Relaxed structures from a DFT study of NbB (Cmcm)

They can include metastable forms and reference structures, such as a clean host or a free molecule. Learned potentials proposed many of the starting structures, and made any amorphous part.

A crystal (NbB), relaxed in rev-vdW-DF2:
{"group": "Cmcm", "cell": {"a": 3.298, "b": 8.735, "c": 3.164}, "sites": [["B", "4c", 0, 0.4416, 0.75], ["Nb", "4c", 0, 0.1456, 0.75]]}
